Relaxed structures: P63/mmc Li3P(10-11) on P63/mmc YSF(10-10)

2 cells of Li3P(10-11) on 1 of YSF(10-10), with [1-210] along [1-210]; the film is strained by −0.2% and −4.6% in the plane and +1.1% along its normal. The learned potential PET-MAD placed the film on the substrate, for up to three pairs of terminations. DFT then relaxed up to 6 Å on each side of the interface, with the rest of the substrate held and the rest of the film rigid, and the same atoms of each slab alone.

The interface (24 F, 84 Li, 28 P, 24 S and 24 Y atoms), relaxed in r2SCAN+rVV10:
184
Lattice="4.0266 0 0 0 16.708 0 0 0 57.6" pbc="T T F"
F 2.008 4.375 6.55
S 0.001 1.467 7.106
S 0.004 6.968 7.411
Y 4.019 4.144 7.46
Y 2.014 0.692 8.63
Y 2.016 8.198 8.61
F 2.014 12.564 8.659
F 2.017 3.252 8.81
S 0.004 15.524 9.536
F 0.003 4.552 9.625
S 0 9.873 9.635
Y 4.026 12.713 9.793
Y 2.012 4.185 10.915
S 2.015 6.934 10.953
F 2.017 13.079 11.005
S 2.013 1.499 11.181
F 4.025 4.122 11.986
Y 0.002 8.441 12.027
F 0.002 12.199 12
Y 0.001 16.642 12.04
F 2.013 4.177 13.222
S 2.013 9.796 13.222
Y 2.013 12.531 13.222
S 2.013 15.266 13.222
S 0 1.442 14.384
Y 0 4.177 14.384
S 0 6.912 14.384
F 0 12.531 14.384
Y 2.013 0 15.547
F 2.013 4.177 15.547
Y 2.013 8.354 15.547
F 2.013 12.531 15.547
F 0 4.177 16.709
S 0 9.796 16.709
Y 0 12.531 16.709
S 0 15.266 16.709
S 2.013 1.442 17.871
Y 2.013 4.177 17.871
S 2.013 6.912 17.871
F 2.013 12.531 17.871
Y 0 0 19.034
F 0 4.177 19.034
Y 0 8.354 19.034
F 0 12.531 19.034
F 2.013 4.177 20.196
S 2.013 9.796 20.196
Y 2.013 12.531 20.196
S 2.013 15.266 20.196
S 0 1.442 21.358
Y 0 4.177 21.358
S 0 6.912 21.358
F 0 12.531 21.358
Y 2.013 0.09 22.508
Y 2.013 8.29 22.49
F 2.012 3.965 22.592
F 2.014 12.509 22.574
S 4.026 9.877 23.282
S 4.026 15.262 23.431
F 4.026 4.488 23.741
Y 0.002 12.55 23.728
Y 2.012 4.288 24.873
F 2.019 12.741 24.895
S 2.009 1.361 24.976
S 2.016 7.123 24.959
Y 0.007 9.039 25.773
F 0.022 11.381 25.833
Y 4.02 16.266 25.874
F 4.017 4.198 26.146
F 4.025 13.869 26.077
Y 1.97 12.755 27.099
S 2.02 9.664 27.401
S 2.005 15.517 27.507
Li 4.011 4.443 28.12
Li 2 7.306 28.955
Li 4.012 15.233 28.996
Li 1.998 0.457 29.144
Li 4.005 9.382 29.193
P 4.004 12.618 29.268
P 1.996 4.967 29.47
Li 1.994 11.082 29.488
Li 1.996 2.665 30.313
P 4.011 0.763 30.367
Li 1.993 13.556 30.591
Li 4.009 5.256 30.681
P 1.992 9.084 30.72
Li 4.007 10.734 31.272
Li 1.994 6.761 31.546
Li 4.008 15.455 31.745
Li 1.996 0.417 31.923
Li 4.006 8.365 32.005
Li 4.009 2.003 32.503
Li 1.995 4.563 32.612
Li 4.008 13.029 32.707
Li 1.994 10.02 32.848
P 1.994 14.574 33.007
P 4.007 6.165 33.118
P 1.996 2.356 33.8
P 4.007 10.777 33.831
Li 4.008 3.997 34.288
Li 1.994 6.786 34.278
Li 1.995 12.351 34.288
Li 4.007 15.14 34.278
Li 1.994 0.082 34.844
Li 4.008 8.436 34.844
Li 4.008 1.778 35.401
Li 1.995 10.132 35.401
Li 1.995 3.425 35.967
Li 4.006 6.217 35.953
Li 4.009 11.779 35.967
Li 1.993 14.571 35.953
P 1.994 7.84 36.468
P 4.008 16.194 36.468
P 4.009 3.963 37.102
P 1.995 12.317 37.102
Li 1.994 0.024 37.604
Li 1.995 5.589 37.614
Li 4.007 8.378 37.604
Li 4.008 13.943 37.614
Li 4.008 1.674 38.17
Li 1.994 10.028 38.17
Li 1.995 3.37 38.727
Li 4.008 11.724 38.727
Li 4.009 5.017 39.293
Li 1.993 7.809 39.279
Li 1.995 13.371 39.293
Li 4.006 16.163 39.279
P 1.994 1.078 39.795
P 4.008 9.432 39.795
P 1.995 5.555 40.428
P 4.009 13.909 40.428
Li 4.007 1.616 40.931
Li 4.008 7.181 40.94
Li 1.994 9.97 40.931
Li 1.995 15.535 40.94
Li 1.994 3.266 41.496
Li 4.008 11.62 41.496
Li 4.008 4.962 42.053
Li 1.995 13.316 42.053
Li 1.993 1.047 42.605
Li 1.995 6.609 42.619
Li 4.006 9.401 42.605
Li 4.009 14.963 42.619
P 4.008 2.67 43.121
P 1.994 11.024 43.121
P 4.009 7.147 43.754
P 1.995 15.501 43.754
Li 4.008 0.419 44.266
Li 1.994 3.208 44.257
Li 1.995 8.773 44.266
Li 4.007 11.562 44.257
Li 4.008 4.858 44.822
Li 1.994 13.212 44.822
Li 1.995 6.554 45.379
Li 4.008 14.908 45.379
Li 4.006 2.639 45.931
Li 4.009 8.201 45.945
Li 1.993 10.993 45.931
Li 1.995 16.555 45.945
P 1.994 4.292 46.439
P 4.008 12.646 46.439
P 4.008 0.379 47.034
P 1.995 8.733 47.034
Li 4.008 4.963 47.536
Li 1.994 13.317 47.536
Li 1.993 2.054 47.563
Li 4.006 10.409 47.563
Li 1.995 6.573 48.34
Li 4.008 14.927 48.34
Li 4.008 8.225 48.561
Li 1.995 16.579 48.561
Li 1.994 4.182 49.05
Li 4.008 12.536 49.05
Li 4.006 1.441 49.23
Li 1.993 9.795 49.23
P 4.008 5.97 49.871
P 1.994 14.324 49.871
P 1.994 2.097 50.246
P 4.007 10.451 50.246
Li 4.008 3.344 50.853
Li 1.995 11.698 50.853
Li 1.994 5.636 51.082
Li 4.008 8.234 51.095
Li 4.008 13.99 51.082
Li 1.995 16.588 51.095

The strained slab of P63/mmc Li3P(10-11) alone (84 Li and 28 P atoms), relaxed in r2SCAN+rVV10:
112
Lattice="4.0266 0 0 0 16.708 0 0 0 35.84" pbc="T T F"
Li 1.993 1.026 6.929
Li 1.998 6.837 6.935
Li 4.006 9.38 6.929
Li 4.011 15.191 6.935
Li 4.006 3.353 7.161
Li 1.993 11.707 7.161
P 1.992 4.607 7.766
P 4.006 12.961 7.766
P 4.006 0.735 8.154
P 1.993 9.089 8.154
Li 4.006 5.269 8.772
Li 1.992 13.623 8.772
Li 1.994 2.523 8.954
Li 4.007 10.877 8.954
Li 1.992 6.831 9.463
Li 4.005 15.185 9.463
Li 1.992 0.111 9.667
Li 4.006 8.465 9.667
Li 1.992 4.637 10.447
Li 4.005 12.991 10.447
Li 4.006 1.728 10.487
Li 1.993 10.082 10.487
P 4.005 6.309 10.978
P 1.992 14.663 10.978
P 1.993 2.398 11.587
P 4.006 10.752 11.587
Li 4.006 4.045 12.1
Li 1.991 6.834 12.09
Li 1.993 12.399 12.1
Li 4.005 15.188 12.09
Li 1.992 0.13 12.656
Li 4.005 8.484 12.656
Li 4.006 1.826 13.212
Li 1.993 10.18 13.212
Li 1.993 3.473 13.778
Li 4.004 6.265 13.764
Li 4.006 11.827 13.778
Li 1.99 14.619 13.764
P 1.992 7.888 14.28
P 4.005 16.242 14.28
P 4.006 4.011 14.914
P 1.993 12.365 14.914
Li 1.991 0.072 15.416
Li 1.993 5.637 15.426
Li 4.005 8.426 15.416
Li 4.006 13.991 15.426
Li 4.005 1.722 15.982
Li 1.992 10.076 15.982
Li 1.993 3.418 16.538
Li 4.006 11.772 16.538
Li 4.006 5.065 17.105
Li 1.99 7.857 17.09
Li 1.993 13.419 17.105
Li 4.004 16.211 17.09
P 1.992 1.126 17.606
P 4.005 9.48 17.606
P 1.993 5.603 18.24
P 4.006 13.957 18.24
Li 4.005 1.664 18.742
Li 1.991 10.018 18.742
Li 4.006 7.229 18.752
Li 1.993 15.583 18.752
Li 1.992 3.314 19.308
Li 4.005 11.668 19.308
Li 4.006 5.01 19.864
Li 1.993 13.364 19.864
Li 1.99 1.095 20.416
Li 1.993 6.657 20.431
Li 4.004 9.449 20.416
Li 4.006 15.011 20.431
P 4.005 2.718 20.932
P 1.992 11.072 20.932
P 4.006 7.195 21.566
P 1.993 15.549 21.566
Li 4.006 0.467 22.078
Li 1.991 3.256 22.068
Li 1.993 8.821 22.078
Li 4.005 11.61 22.068
Li 4.005 4.906 22.634
Li 1.992 13.26 22.634
Li 1.993 6.602 23.19
Li 4.006 14.956 23.19
Li 4.004 2.687 23.742
Li 1.99 11.041 23.742
Li 4.006 8.249 23.757
Li 1.993 16.603 23.757
P 1.992 4.34 24.251
P 4.005 12.694 24.251
P 4.006 0.427 24.846
P 1.993 8.781 24.846
Li 4.005 5.011 25.348
Li 1.992 13.365 25.348
Li 1.991 2.103 25.375
Li 4.004 10.457 25.375
Li 1.993 6.621 26.152
Li 4.006 14.975 26.152
Li 4.006 8.273 26.373
Li 1.993 16.627 26.373
Li 1.992 4.23 26.862
Li 4.005 12.584 26.862
Li 4.004 1.489 27.041
Li 1.991 9.843 27.041
P 4.005 6.018 27.683
P 1.992 14.372 27.683
P 1.991 2.145 28.058
P 4.004 10.499 28.058
Li 4.006 3.392 28.665
Li 1.992 11.746 28.665
Li 1.992 5.684 28.893
Li 4.006 8.282 28.907
Li 4.005 14.038 28.893
Li 1.992 16.636 28.907

The interface (24 F, 84 Li, 28 P, 24 S and 24 Y atoms), relaxed in r2SCAN+rVV10:
184
Lattice="4.0266 0 0 0 16.708 0 0 0 60.48" pbc="T T F"
F 2.008 4.375 7.662
S 0.001 1.467 8.218
S 0.004 6.968 8.523
Y 4.019 4.144 8.572
Y 2.014 0.692 9.742
Y 2.016 8.198 9.721
F 2.014 12.564 9.771
F 2.017 3.252 9.922
S 0.004 15.524 10.647
F 0.003 4.552 10.736
S 0 9.873 10.747
Y 4.026 12.713 10.905
Y 2.012 4.185 12.027
S 2.015 6.934 12.065
F 2.017 13.079 12.117
S 2.013 1.499 12.293
F 4.025 4.122 13.098
Y 0.002 8.441 13.138
F 0.002 12.199 13.112
Y 0.001 16.642 13.152
F 2.013 4.177 14.334
S 2.013 9.796 14.334
Y 2.013 12.531 14.334
S 2.013 15.266 14.334
S 0 1.442 15.496
Y 0 4.177 15.496
S 0 6.912 15.496
F 0 12.531 15.496
Y 2.013 0 16.658
F 2.013 4.177 16.658
Y 2.013 8.354 16.658
F 2.013 12.531 16.658
F 0 4.177 17.821
S 0 9.796 17.821
Y 0 12.531 17.821
S 0 15.266 17.821
S 2.013 1.442 18.983
Y 2.013 4.177 18.983
S 2.013 6.912 18.983
F 2.013 12.531 18.983
Y 0 0 20.145
F 0 4.177 20.145
Y 0 8.354 20.145
F 0 12.531 20.145
F 2.013 4.177 21.308
S 2.013 9.796 21.308
Y 2.013 12.531 21.308
S 2.013 15.266 21.308
S 0 1.442 22.47
Y 0 4.177 22.47
S 0 6.912 22.47
F 0 12.531 22.47
Y 2.018 8.311 23.615
Y 2.023 0.059 23.657
F 2.041 4.172 23.674
F 2.013 12.585 23.701
S 0.001 9.895 24.373
Y 4.025 12.577 24.832
S 0.014 15.36 24.839
F 0.045 4.488 24.91
S 2.058 1.665 25.938
Y 2.05 4.461 25.944
S 2.069 7.221 26.101
F 2.016 12.929 26.057
F 0.102 11.393 26.792
Y 0.048 9.118 26.938
Y 0.042 0.103 27.081
F 0.421 4.475 27.399
F 3.881 13.484 28.039
Y 1.835 12.603 28.328
S 2.06 15.73 28.416
S 2.064 9.818 28.51
Li 0.63 4.618 29.284
Li 0.499 14.905 30.156
Li 2.621 0.225 30.432
Li 1.192 8.36 30.488
Li 3.079 10.767 30.603
Li 0.75 2.432 30.653
P 2.771 3.943 30.767
P 0.964 12.495 30.936
P 0.667 0.23 31.753
P 3.138 8.67 31.829
Li 0.829 4.624 32.023
Li 2.958 13.047 32.074
Li 2.793 1.953 32.337
Li 1.051 10.28 32.334
Li 2.947 6.352 32.554
Li 0.89 14.687 32.802
Li 1.018 7.992 33.286
Li 2.82 16.336 33.251
Li 0.816 1.256 33.943
Li 2.896 4.16 33.901
Li 0.934 12.474 33.898
Li 3.023 9.631 33.978
P 0.908 5.694 34.301
P 2.921 14.077 34.344
P 2.857 1.879 35.022
P 0.982 10.252 35.052
Li 0.912 3.507 35.517
Li 2.924 6.296 35.507
Li 2.925 11.861 35.517
Li 0.91 14.65 35.507
Li 0.911 7.946 36.073
Li 2.924 16.3 36.073
Li 0.912 1.288 36.629
Li 2.925 9.642 36.629
Li 2.925 2.936 37.196
Li 0.909 5.728 37.181
Li 0.912 11.29 37.196
Li 2.923 14.082 37.181
P 2.924 7.351 37.697
P 0.911 15.705 37.697
P 0.912 3.474 38.331
P 2.925 11.828 38.331
Li 2.925 5.099 38.843
Li 0.91 7.888 38.833
Li 0.912 13.453 38.843
Li 2.924 16.242 38.833
Li 0.911 1.184 39.399
Li 2.924 9.538 39.399
Li 2.925 2.88 39.955
Li 0.912 11.234 39.955
Li 0.912 4.528 40.522
Li 2.923 7.32 40.507
Li 2.925 12.882 40.522
Li 0.909 15.674 40.507
P 2.924 0.589 41.023
P 0.911 8.943 41.023
P 2.925 5.066 41.657
P 0.912 13.42 41.657
Li 0.91 1.126 42.159
Li 0.912 6.691 42.169
Li 2.924 9.48 42.159
Li 2.925 15.045 42.169
Li 2.924 2.776 42.725
Li 0.911 11.13 42.725
Li 0.912 4.472 43.281
Li 2.925 12.826 43.281
Li 2.923 0.558 43.833
Li 2.925 6.12 43.848
Li 0.909 8.912 43.833
Li 0.912 14.474 43.848
P 0.911 2.181 44.349
P 2.924 10.535 44.349
P 0.912 6.658 44.983
P 2.925 15.012 44.983
Li 2.924 2.718 45.485
Li 2.925 8.283 45.495
Li 0.91 11.072 45.485
Li 0.912 16.637 45.495
Li 0.911 4.368 46.051
Li 2.924 12.722 46.051
Li 2.925 6.064 46.608
Li 0.912 14.418 46.608
Li 0.909 2.15 47.159
Li 0.912 7.712 47.174
Li 2.923 10.504 47.159
Li 2.925 16.066 47.174
P 2.924 3.789 47.65
P 0.91 12.143 47.65
P 2.925 8.31 48.294
P 0.912 16.664 48.294
Li 2.925 1.507 48.712
Li 0.91 4.397 48.74
Li 0.912 9.861 48.712
Li 2.924 12.751 48.74
Li 2.922 6.065 49.381
Li 0.909 14.419 49.381
Li 0.909 7.775 50.185
Li 2.922 16.129 50.185
Li 0.911 1.306 50.309
Li 2.925 9.66 50.309
Li 2.921 3.768 50.38
Li 0.908 12.123 50.38
P 0.909 5.393 50.945
P 2.922 13.747 50.945
P 2.925 1.612 51.681
P 0.911 9.966 51.681
Li 0.906 3.238 52.119
Li 2.923 5.794 52.1
Li 2.919 11.592 52.119
Li 0.91 14.148 52.1
Li 0.911 0.699 52.734
Li 2.924 9.053 52.734

The strained slab of P63/mmc Li3P(10-11) alone (84 Li and 28 P atoms), relaxed in r2SCAN+rVV10:
112
Lattice="4.0266 0 0 0 16.708 0 0 0 35.84" pbc="T T F"
Li 1.063 5.134 6.528
Li 3.079 13.488 6.532
Li 1.064 2.606 7.144
Li 3.078 10.961 7.144
Li 3.083 0.048 7.154
Li 1.069 8.4 7.154
P 3.078 4.23 7.578
P 1.067 12.587 7.58
P 1.067 0.451 8.313
P 3.081 8.804 8.314
Li 3.081 2.068 8.877
Li 1.069 10.424 8.88
Li 1.064 4.529 8.95
Li 3.079 12.878 8.954
Li 3.078 6.42 9.071
Li 1.065 14.774 9.071
Li 1.063 8.125 9.871
Li 3.081 16.48 9.872
Li 1.066 1.435 10.522
Li 3.079 4.339 10.544
Li 3.08 9.79 10.521
Li 1.065 12.695 10.543
P 1.065 5.884 10.961
P 3.078 14.239 10.962
P 3.079 2.055 11.607
P 1.066 10.409 11.607
Li 1.066 3.692 12.094
Li 3.078 6.481 12.085
Li 3.08 12.046 12.094
Li 1.065 14.835 12.085
Li 1.066 8.131 12.651
Li 3.079 16.485 12.651
Li 1.066 1.473 13.207
Li 3.08 9.827 13.207
Li 3.08 3.12 13.773
Li 1.064 5.912 13.759
Li 1.067 11.474 13.773
Li 3.077 14.266 13.759
P 3.079 7.535 14.275
P 1.066 15.889 14.275
P 1.067 3.658 14.908
P 3.08 12.012 14.908
Li 3.08 5.284 15.42
Li 1.065 8.073 15.411
Li 1.066 13.638 15.42
Li 3.078 16.427 15.411
Li 1.066 1.369 15.977
Li 3.079 9.723 15.977
Li 3.08 3.065 16.533
Li 1.066 11.419 16.533
Li 1.067 4.712 17.099
Li 3.077 7.504 17.085
Li 3.08 13.066 17.099
Li 1.064 15.858 17.085
P 3.079 0.773 17.601
P 1.066 9.127 17.601
P 3.08 5.25 18.234
P 1.067 13.604 18.234
Li 1.065 1.311 18.737
Li 1.066 6.876 18.747
Li 3.078 9.665 18.737
Li 3.08 15.23 18.747
Li 3.079 2.961 19.303
Li 1.066 11.315 19.303
Li 1.066 4.657 19.859
Li 3.08 13.011 19.859
Li 3.077 0.742 20.411
Li 3.08 6.304 20.425
Li 1.064 9.096 20.411
Li 1.067 14.659 20.425
P 1.066 2.365 20.927
P 3.079 10.719 20.927
P 1.067 6.842 21.561
P 3.08 15.196 21.561
Li 1.066 0.114 22.073
Li 3.078 2.903 22.063
Li 3.08 8.468 22.073
Li 1.065 11.257 22.063
Li 1.066 4.553 22.629
Li 3.079 12.907 22.629
Li 3.08 6.249 23.185
Li 1.066 14.603 23.185
Li 1.064 2.334 23.737
Li 3.077 10.688 23.737
Li 1.067 7.896 23.752
Li 3.08 16.25 23.752
P 3.078 3.973 24.227
P 1.065 12.327 24.227
P 1.067 0.141 24.871
P 3.08 8.495 24.871
Li 3.08 1.691 25.29
Li 1.065 4.581 25.318
Li 1.066 10.045 25.29
Li 3.078 12.935 25.318
Li 3.077 6.25 25.958
Li 1.064 14.604 25.958
Li 1.063 7.959 26.763
Li 3.076 16.313 26.763
Li 1.066 1.491 26.886
Li 3.079 9.845 26.886
Li 3.076 3.953 26.957
Li 1.062 12.307 26.957
P 1.063 5.577 27.523
P 3.077 13.931 27.523
P 3.079 1.796 28.259
P 1.066 10.15 28.259
Li 1.061 3.422 28.696
Li 3.078 5.978 28.677
Li 3.074 11.776 28.696
Li 1.065 14.332 28.677
Li 1.065 0.883 29.312
Li 3.079 9.237 29.312

The interface (24 F, 84 Li, 28 P, 24 S and 24 Y atoms), relaxed in r2SCAN+rVV10:
184
Lattice="4.0266 0 0 0 16.708 0 0 0 60.48" pbc="T T F"
F 2.008 4.375 6.985
S 0.001 1.467 7.541
S 0.004 6.968 7.846
Y 4.019 4.144 7.895
Y 2.016 8.198 9.044
Y 2.014 0.692 9.065
F 2.014 12.564 9.094
F 2.017 3.252 9.245
S 0.004 15.524 9.97
F 0.003 4.552 10.059
S 0 9.873 10.07
Y 4.026 12.713 10.228
Y 2.012 4.185 11.35
S 2.015 6.934 11.388
F 2.017 13.079 11.44
S 2.013 1.499 11.616
F 4.025 4.122 12.421
F 0.002 12.199 12.435
Y 0.002 8.441 12.461
Y 0.001 16.642 12.475
F 2.013 4.177 13.657
S 2.013 9.796 13.657
Y 2.013 12.531 13.657
S 2.013 15.266 13.657
S 0 1.442 14.819
Y 0 4.177 14.819
S 0 6.912 14.819
F 0 12.531 14.819
Y 2.013 0 15.982
F 2.013 4.177 15.982
Y 2.013 8.354 15.982
F 2.013 12.531 15.982
F 0 4.177 17.144
S 0 9.796 17.144
Y 0 12.531 17.144
S 0 15.266 17.144
S 2.013 1.442 18.306
Y 2.013 4.177 18.306
S 2.013 6.912 18.306
F 2.013 12.531 18.306
Y 0 0 19.469
F 0 4.177 19.469
Y 0 8.354 19.469
F 0 12.531 19.469
F 2.013 4.177 20.631
S 2.013 9.796 20.631
Y 2.013 12.531 20.631
S 2.013 15.266 20.631
S 0 1.442 21.793
Y 0 4.177 21.793
S 0 6.912 21.793
F 0 12.531 21.793
Y 2.013 8.333 22.867
F 2.013 4.492 22.957
F 2.013 12.501 23.008
Y 2.013 0.022 23.097
S 0 9.84 23.896
F 0 3.727 24.007
Y 4.026 12.617 24.156
S 0 15.362 24.272
Y 2.013 4.148 25.144
S 2.014 6.84 25.149
F 2.013 12.906 25.342
S 2.013 1.488 25.607
Y 0 8.428 26.096
F 0.001 4.353 26.329
F 0 11.88 26.332
Y 4.026 0.013 26.895
S 2.014 9.496 27.372
Y 2.013 12.427 27.591
S 2.013 15.204 27.741
Li 2.012 2.393 28.177
F 4.026 12.997 28.485
Li 4.026 10.026 29.03
P 4.026 1.642 29.339
Li 2.012 16.6 29.661
P 2.012 11.082 30.146
Li 4.026 12.499 30.209
Li 2.012 2.164 31.004
Li 2.012 8.826 31.044
Li 4.026 0.482 31.394
Li 4.026 3.892 31.631
Li 4.026 10.496 31.666
Li 2.013 6.434 32.045
Li 2.013 12.237 32.135
Li 4.026 14.758 32.135
P 4.025 8.014 32.425
P 2.012 16.348 32.485
P 2.013 4.144 33.028
P 4.026 12.587 33.285
Li 4.026 5.791 33.632
Li 2.012 8.579 33.643
Li 4.025 0.041 33.814
Li 2.013 14.179 33.804
Li 2.012 1.848 34.06
Li 4.026 10.279 34.31
Li 4.026 3.502 34.613
Li 2.013 11.941 34.829
Li 2.013 5.228 35.368
Li 4.024 8.019 35.354
Li 0 13.582 35.368
Li 2.011 16.373 35.354
P 4.026 1.288 35.87
P 2.012 9.642 35.87
P 0 5.765 36.503
P 2.013 14.119 36.503
Li 2.011 1.826 37.006
Li 2.013 7.391 37.015
Li 4.025 10.18 37.006
Li 4.026 15.745 37.015
Li 4.026 3.476 37.572
Li 2.012 11.83 37.572
Li 2.013 5.172 38.128
Li 0 13.526 38.128
Li 4.024 1.257 38.68
Li 0 6.82 38.694
Li 2.011 9.611 38.68
Li 2.013 15.174 38.694
P 2.012 2.88 39.196
P 4.026 11.234 39.196
P 2.013 7.357 39.829
P 0 15.711 39.829
Li 2.013 0.629 40.341
Li 4.025 3.418 40.332
Li 4.026 8.983 40.341
Li 2.011 11.772 40.332
Li 2.012 5.068 40.898
Li 4.026 13.422 40.898
Li 0 6.764 41.454
Li 2.013 15.118 41.454
Li 0 0.058 42.02
Li 2.011 2.849 42.006
Li 2.013 8.412 42.02
Li 4.024 11.203 42.006
P 4.026 4.472 42.522
P 2.012 12.826 42.522
P 2.013 0.595 43.155
P 0 8.949 43.155
Li 4.026 2.221 43.668
Li 2.011 5.01 43.658
Li 2.013 10.575 43.668
Li 4.025 13.364 43.658
Li 4.026 6.66 44.224
Li 2.012 15.014 44.224
Li 0 0.002 44.78
Li 2.013 8.356 44.78
Li 2.013 1.65 45.346
Li 4.024 4.441 45.332
Li 0 10.004 45.346
Li 2.011 12.795 45.332
P 2.012 6.064 45.848
P 4.026 14.418 45.848
P 0 2.187 46.482
P 2.013 10.541 46.482
Li 2.013 3.813 46.994
Li 4.025 6.602 46.984
Li 4.026 12.167 46.994
Li 2.011 14.956 46.984
Li 2.013 8.262 47.524
Li 4.026 16.616 47.524
Li 2.013 1.59 48.078
Li 4.026 9.944 48.078
Li 2.011 6.058 48.605
Li 4.024 14.412 48.605
Li 0 3.249 48.69
Li 2.013 11.603 48.69
P 4.025 7.678 49.13
P 2.012 16.032 49.13
P 2.014 3.899 49.876
P 0.001 12.253 49.876
Li 4.024 5.417 50.1
Li 2.011 13.771 50.1
Li 2.01 8.22 50.256
Li 4.024 16.574 50.256
Li 2.012 1.546 50.841
Li 4.026 9.9 50.841
Li 4.025 3.123 51.367
Li 2.012 11.477 51.367
Li 4.021 7.76 52.016
Li 2.008 16.114 52.016
P 4.025 0.876 52.423
P 2.012 9.23 52.423
Li 2.013 1.493 53.582
Li 4.026 9.847 53.582

The strained slab of P63/mmc Li3P(10-11) alone (84 Li and 28 P atoms), relaxed in r2SCAN+rVV10:
112
Lattice="4.0266 0 0 0 16.708 0 0 0 38.4" pbc="T T F"
Li 2.013 1.842 6.791
Li 4.024 10.109 6.821
P 4.026 2.53 7.912
P 2.01 10.877 7.902
Li 4.024 12.344 8.126
Li 2.014 3.998 8.217
Li 4.024 0.346 9.009
Li 2.01 8.709 9.028
Li 2.011 1.948 9.537
Li 4.023 10.331 9.556
Li 4.025 3.66 10.044
Li 2.01 12.045 10.018
Li 4.024 14.784 10.246
Li 2.01 6.457 10.275
P 4.023 7.994 10.524
P 2.011 16.324 10.502
P 2.011 4.177 11.211
P 4.024 12.521 11.215
Li 4.024 0.259 11.666
Li 4.024 5.786 11.75
Li 2.01 8.632 11.677
Li 2.011 14.137 11.749
Li 2.011 1.905 12.286
Li 4.024 10.26 12.295
Li 4.024 3.567 12.81
Li 2.011 11.916 12.8
Li 2.011 5.229 13.387
Li 4.022 8.021 13.373
Li 4.025 13.583 13.387
Li 2.009 16.375 13.373
P 4.024 1.29 13.889
P 2.01 9.644 13.889
P 4.024 5.767 14.523
P 2.011 14.121 14.523
Li 2.01 1.827 15.025
Li 2.011 7.393 15.035
Li 4.023 10.182 15.025
Li 4.024 15.746 15.035
Li 4.024 3.478 15.591
Li 2.01 11.832 15.591
Li 2.011 5.173 16.147
Li 4.024 13.527 16.147
Li 4.022 1.259 16.699
Li 4.025 6.821 16.714
Li 2.009 9.613 16.699
Li 2.011 15.175 16.714
P 2.01 2.882 17.215
P 4.024 11.236 17.215
P 2.011 7.359 17.849
P 4.024 15.713 17.849
Li 2.011 0.63 18.361
Li 4.023 3.42 18.351
Li 4.024 8.985 18.361
Li 2.01 11.774 18.351
Li 2.01 5.07 18.917
Li 4.024 13.424 18.917
Li 4.024 6.766 19.474
Li 2.011 15.12 19.474
Li 4.025 0.059 20.04
Li 2.009 2.851 20.025
Li 2.011 8.413 20.04
Li 4.022 11.205 20.025
P 4.024 4.474 20.541
P 2.01 12.828 20.541
P 2.011 0.597 21.175
P 4.024 8.951 21.175
Li 4.024 2.223 21.687
Li 2.01 5.012 21.677
Li 2.011 10.576 21.687
Li 4.023 13.366 21.677
Li 4.024 6.662 22.243
Li 2.01 15.016 22.243
Li 4.024 0.004 22.799
Li 2.011 8.358 22.799
Li 2.011 1.651 23.366
Li 4.022 4.443 23.351
Li 4.025 10.005 23.366
Li 2.009 12.797 23.351
P 2.01 6.066 23.867
P 4.024 14.42 23.867
P 4.024 2.189 24.501
P 2.011 10.543 24.501
Li 2.011 3.814 25.013
Li 4.023 6.604 25.003
Li 4.024 12.169 25.013
Li 2.01 14.958 25.003
Li 2.011 8.264 25.544
Li 4.024 16.618 25.544
Li 2.011 1.592 26.097
Li 4.024 9.946 26.097
Li 2.009 6.06 26.624
Li 4.022 14.414 26.624
Li 4.025 3.251 26.709
Li 2.011 11.605 26.709
P 4.023 7.68 27.149
P 2.01 16.034 27.149
P 2.012 3.901 27.895
P 4.025 12.255 27.895
Li 4.022 5.419 28.119
Li 2.009 13.773 28.119
Li 2.008 8.221 28.275
Li 4.022 16.575 28.275
Li 2.01 1.547 28.86
Li 4.024 9.901 28.86
Li 4.023 3.124 29.386
Li 2.01 11.479 29.386
Li 4.019 7.761 30.035
Li 2.006 16.116 30.035
P 4.023 0.878 30.443
P 2.01 9.232 30.443
Li 2.01 1.494 31.601
Li 4.024 9.848 31.601
